Relaxed structures: Cs2LiInCl6

A uniaxial stress strained Cs2LiInCl6 along [1-100]. Positive strain is tensile. The atoms and the rest of the lattice relaxed, so that the only stress is the imposed one.

Cs2LiInCl6 (P-3m1), relaxed in HSE06 (our DFT code):
{"group": "P-3m1", "cell": {"a": 7.434, "c": 6.301}, "sites": [["Cl", "6i", 0.1563, 0.3125, 0.2583], ["Cs", "2d", "1/3", "2/3", 0.7439], ["In", "1b", 0, 0, 0.5], ["Li", "1a", 0, 0, 0]]}

Cs2LiInCl6 (P-3m1), relaxed in r2SCAN+D3(BJ)-ATM (our DFT code):
{"group": "P-3m1", "cell": {"a": 7.269, "c": 6.186}, "sites": [["Cl", "6i", 0.1605, 0.3209, 0.2557], ["Cs", "2d", "1/3", "2/3", 0.7517], ["In", "1b", 0, 0, 0.5], ["Li", "1a", 0, 0, 0]]}

Cs2LiInCl6 (P-3m1), relaxed in vdW-DF-cx (SIESTA):
{"group": "P-3m1", "cell": {"a": 7.221, "c": 6.23}, "sites": [["Cl", "6i", 0.1634, 0.3268, 0.2547], ["Cs", "2d", "1/3", "2/3", 0.7442], ["In", "1b", 0, 0, 0.5], ["Li", "1a", 0, 0, 0]]}

Cs2LiInCl6 (P-3m1), -0.75% uniaxial strain along [1-100], relaxed in HSE06 (our DFT code):
{"group": "C2/m", "cell": {"a": 12.779, "b": 7.451, "c": 6.302, "beta": 90.15}, "sites": [["Cl", "4i", 0.1571, 0, 0.7426], ["Cl", "8j", 0.0786, 0.234, 0.2587], ["Cs", "4i", 0.1663, 0.5, 0.7455], ["In", "2c", 0, 0, 0.5], ["Li", "2a", 0, 0, 0]]}

Cs2LiInCl6 (P-3m1), -0.75% uniaxial strain along [1-100], relaxed in PBEsol (our DFT code):
{"group": "C2/m", "cell": {"a": 12.439, "b": 7.254, "c": 6.195, "beta": 90.07}, "sites": [["Cl", "4i", 0.1614, 0, 0.7449], ["Cl", "8j", 0.0808, 0.2404, 0.2558], ["Cs", "4i", 0.1662, 0.5, 0.7443], ["In", "2c", 0, 0, 0.5], ["Li", "2a", 0, 0, 0]]}

Cs2LiInCl6 (P-3m1), -0.75% uniaxial strain along [1-100], relaxed in r2SCAN (our DFT code):
{"group": "C2/m", "cell": {"a": 12.612, "b": 7.356, "c": 6.24, "beta": 90.06}, "sites": [["Cl", "4i", 0.1599, 0, 0.7436], ["Cl", "8j", 0.08, 0.2381, 0.2571], ["Cs", "4i", 0.1662, 0.5, 0.7501], ["In", "2c", 0, 0, 0.5], ["Li", "2a", 0, 0, 0]]}

Cs2LiInCl6 (P-3m1), -0.75% uniaxial strain along [1-100], relaxed in r2SCAN+D3(BJ)-ATM (our DFT code):
{"group": "C2/m", "cell": {"a": 12.496, "b": 7.289, "c": 6.19, "beta": 90.05}, "sites": [["Cl", "4i", 0.1613, 0, 0.7447], ["Cl", "8j", 0.0807, 0.2402, 0.2559], ["Cs", "4i", 0.1661, 0.5, 0.7519], ["In", "2c", 0, 0, 0.5], ["Li", "2a", 0, 0, 0]]}

Cs2LiInCl6 (P-3m1), +0.75% uniaxial strain along [1-100], relaxed in HSE06 (our DFT code):
{"group": "C2/m", "cell": {"a": 12.972, "b": 7.412, "c": 6.297, "beta": 90.18}, "sites": [["Cl", "4i", 0.1554, 0, 0.2594], ["Cl", "8j", 0.0777, 0.2349, 0.7422], ["Cs", "4i", 0.1669, 0.5, 0.2555], ["In", "2c", 0, 0, 0.5], ["Li", "2a", 0, 0, 0]]}

Cs2LiInCl6 (P-3m1), +1.5% uniaxial strain along [1-100], relaxed in HSE06 (our DFT code):
{"group": "C2/m", "cell": {"a": 13.069, "b": 7.398, "c": 6.296, "beta": 90.34}, "sites": [["Cl", "4i", 0.1545, 0, 0.2604], ["Cl", "8j", 0.0772, 0.2353, 0.7426], ["Cs", "4i", 0.167, 0.5, 0.2573], ["In", "2c", 0, 0, 0.5], ["Li", "2a", 0, 0, 0]]}

Cs2LiInCl6 (P-3m1), +1.5% uniaxial strain along [1-100], relaxed in PBEsol (our DFT code):
{"group": "C2/m", "cell": {"a": 12.721, "b": 7.204, "c": 6.186, "beta": 90.16}, "sites": [["Cl", "4i", 0.1588, 0, 0.2566], ["Cl", "8j", 0.0793, 0.2416, 0.7448], ["Cs", "4i", 0.1673, 0.5, 0.2571], ["In", "2c", 0, 0, 0.5], ["Li", "2a", 0, 0, 0]]}

Cs2LiInCl6 (P-3m1), +1.5% uniaxial strain along [1-100], relaxed in r2SCAN (our DFT code):
{"group": "C2/m", "cell": {"a": 12.898, "b": 7.303, "c": 6.23, "beta": 90.18}, "sites": [["Cl", "4i", 0.1574, 0, 0.258], ["Cl", "8j", 0.0786, 0.2395, 0.7436], ["Cs", "4i", 0.1674, 0.5, 0.2511], ["In", "2c", 0, 0, 0.5], ["Li", "2a", 0, 0, 0]]}

Cs2LiInCl6 (P-3m1), +1.5% uniaxial strain along [1-100], relaxed in r2SCAN+D3(BJ)-ATM (our DFT code):
{"group": "C2/m", "cell": {"a": 12.78, "b": 7.236, "c": 6.179, "beta": 90.09}, "sites": [["Cl", "4i", 0.1588, 0, 0.2565], ["Cl", "8j", 0.0792, 0.2415, 0.7446], ["Cs", "4i", 0.1677, 0.5, 0.2489], ["In", "2c", 0, 0, 0.5], ["Li", "2a", 0, 0, 0]]}

Cs2LiInCl6 (P-3m1), +1.5% uniaxial strain along [1-100], relaxed in vdW-DF-cx (SIESTA):
{"group": "C2/m", "cell": {"a": 12.693, "b": 7.189, "c": 6.224, "beta": 90.08}, "sites": [["Cl", "4i", 0.1617, 0, 0.2554], ["Cl", "8j", 0.0807, 0.2459, 0.7455], ["Cs", "4i", 0.1676, 0.5, 0.2564], ["In", "2c", 0, 0, 0.5], ["Li", "2a", 0, 0, 0]]}

Cs2LiInCl6 (P-3m1), +1.5% uniaxial strain along [1-100], other dimensions held, relaxed in HSE06 (our DFT code):
{"group": "C2/m", "cell": {"a": 13.069, "b": 7.434, "c": 6.301, "beta": 90.0}, "sites": [["Cl", "4i", 0.1545, 0, 0.2588], ["Cl", "8j", 0.0771, 0.2343, 0.7415], ["Cs", "4i", 0.1671, 0.5, 0.2582], ["In", "2c", 0, 0, 0.5], ["Li", "2a", 0, 0, 0]]}

Cs2LiInCl6 (P-3m1), +1.5% uniaxial strain along [1-100], other dimensions held, relaxed in PBEsol (our DFT code):
{"group": "C2/m", "cell": {"a": 12.721, "b": 7.236, "c": 6.192, "beta": 90.0}, "sites": [["Cl", "4i", 0.1588, 0, 0.256], ["Cl", "8j", 0.0793, 0.2408, 0.7443], ["Cs", "4i", 0.1672, 0.5, 0.2578], ["In", "2c", 0, 0, 0.5], ["Li", "2a", 0, 0, 0]]}

Cs2LiInCl6 (P-3m1), +1.5% uniaxial strain along [1-100], other dimensions held, relaxed in r2SCAN (our DFT code):
{"group": "C2/m", "cell": {"a": 12.898, "b": 7.336, "c": 6.236, "beta": 90.0}, "sites": [["Cl", "4i", 0.1573, 0, 0.2573], ["Cl", "8j", 0.0785, 0.2386, 0.743], ["Cs", "4i", 0.1673, 0.5, 0.2517], ["In", "2c", 0, 0, 0.5], ["Li", "2a", 0, 0, 0]]}

Cs2LiInCl6 (P-3m1), +1.5% uniaxial strain along [1-100], other dimensions held, relaxed in r2SCAN+D3(BJ)-ATM (our DFT code):
{"group": "C2/m", "cell": {"a": 12.78, "b": 7.269, "c": 6.186, "beta": 90.0}, "sites": [["Cl", "4i", 0.1588, 0, 0.2562], ["Cl", "8j", 0.0792, 0.2406, 0.7441], ["Cs", "4i", 0.1674, 0.5, 0.2493], ["In", "2c", 0, 0, 0.5], ["Li", "2a", 0, 0, 0]]}
